Relaxed structures: In0.5Ga0.5P/In0.5Al0.0625Ga0.4375As0.1875P0.8125 on GaAs(001)

Each layer is strained to the substrate's lattice, and an alloy is one quasirandom cell.

Bulk In0.5Al0.0625Ga0.4375As0.1875P0.8125, strained in its (001) plane (1 Al, 3 As, 7 Ga, 8 In and 13 P atoms), relaxed in r2SCAN+rVV10:
32
Lattice="7.9917 0 0 0 7.9917 0 0 0 11.4868" pbc="T T T"
In 0.009 7.954 0.624
In 3.995 7.969 0.612
In 0.034 4.035 0.677
Ga 3.972 4.03 0.665
P 5.884 3.992 2.024
P 5.991 0.019 2.133
P 2.12 4.098 2.145
As 2.012 7.903 2.264
In 5.95 2.045 3.631
Ga 2.09 5.921 3.643
In 5.919 5.963 3.588
In 2.035 2.079 3.689
As 0.094 5.863 5.019
P 7.969 2.116 5.145
P 3.913 5.973 5.144
P 4.012 2.002 5.259
Ga 3.973 4.019 6.53
Ga 3.998 7.95 6.497
In 7.983 7.984 6.512
Al 0.018 3.987 6.551
P 5.985 4.096 7.802
P 2.004 3.992 7.902
P 5.878 7.885 7.913
As 2.105 0.007 8.019
In 5.953 2.037 9.281
Ga 2.039 2.083 9.329
Ga 2.023 5.915 9.31
Ga 5.949 5.945 9.264
P 7.973 5.973 10.54
P 0.098 2.016 10.652
P 3.999 5.874 10.658
P 3.898 2.126 10.766

A superlattice of the two layers (1 Al, 5 As, 21 Ga, 26 In and 43 P atoms), relaxed in r2SCAN:
96
Lattice="7.9917 0 0 0 7.9917 0 0 0 34.2268" pbc="T T T"
Ga 4.003 4.02 0.692
Ga 7.971 3.993 0.718
Ga 3.994 7.953 0.695
In 7.98 7.989 0.716
P 2 3.991 1.968
P 5.978 4.089 2.033
P 2.11 0.003 2.08
P 5.87 7.883 2.127
In 2.049 2.037 3.544
In 5.945 2.024 3.51
In 2.028 5.955 3.532
Ga 5.947 5.953 3.491
P 7.866 5.99 4.851
P 7.984 1.99 4.975
P 4.11 5.885 4.977
P 4.008 2.108 5.115
Ga 4.04 4.04 6.448
In 7.951 4.031 6.431
In 7.942 7.946 6.436
In 4.034 7.953 6.443
P 2.102 4.108 7.79
P 5.89 4.003 7.911
P 1.991 7.88 7.904
P 5.989 0.005 8.025
In 2.029 2.031 9.247
Ga 2.034 5.959 9.241
Ga 5.954 2.037 9.265
Ga 5.962 5.967 9.253
P -0.001 5.894 10.495
P 7.881 2.106 10.604
P 4.001 5.994 10.604
P 4.101 1.996 10.712
Ga 7.95 4.038 11.935
Ga 4.027 4.03 11.95
Ga 4.039 7.955 11.97
In 7.951 7.96 11.962
P 1.991 4.005 13.172
P 2.107 0.005 13.291
P 5.99 4.104 13.302
P 5.885 7.886 13.436
In 2.034 2.046 14.747
In 5.965 2.046 14.784
Ga 5.952 5.946 14.78
In 2.029 5.96 14.754
P 7.894 5.981 16.116
P 0.022 2.01 16.237
P 4.084 5.882 16.233
P 3.98 2.126 16.333
In 0.019 4.038 17.72
Ga 4.003 4.032 17.701
In 4.032 7.975 17.663
In 7.967 7.952 17.68
P 5.889 3.995 19.085
P 5.992 0.019 19.215
P 2.129 4.1 19.151
As 2.015 7.9 19.27
In 5.924 5.959 20.638
In 2.04 2.079 20.692
In 5.953 2.052 20.677
Ga 2.097 5.919 20.653
As 0.11 5.86 22.037
P 7.985 2.118 22.161
P 3.907 5.971 22.163
P 4.003 2.001 22.274
Ga 3.971 4.016 23.534
Ga 3.996 7.95 23.503
In 7.99 7.985 23.514
Al 0.026 3.986 23.558
P 5.987 4.093 24.793
P 2.007 3.991 24.9
P 5.881 7.884 24.904
As 2.107 0.005 25.018
Ga 5.951 5.944 26.246
In 5.956 2.034 26.265
Ga 2.041 2.083 26.312
Ga 2.025 5.912 26.295
P 7.975 5.969 27.513
P 0.102 2.017 27.626
P 3.999 5.873 27.631
P 3.899 2.125 27.738
In 0.036 4.034 29.13
Ga 3.97 4.028 29.113
In 0.017 7.952 29.068
In 3.986 7.968 29.061
P 5.882 3.991 30.461
P 5.993 0.021 30.553
P 2.122 4.095 30.592
As 2.008 7.9 30.716
In 5.952 2.038 32.047
In 5.918 5.972 31.999
In 2.036 2.08 32.133
Ga 2.094 5.915 32.085
As 0.078 5.879 33.437
P 7.957 2.109 33.565
P 3.931 5.98 33.562
P 4.029 1.995 33.674
